Relaxed crystal structures

ThSiSe (Imm2), relaxed in HSE06:
{"group": "Imm2", "cell": {"a": 3.962, "b": 17.497, "c": 4.064}, "sites": [["Th", "4d", 0, 0.1305, 0], ["Si", "2a", 0, 0, 0.5151], ["Si", "2b", 0, 0.5, 0.3956], ["Se", "4d", 0, 0.311, -0.001]]}
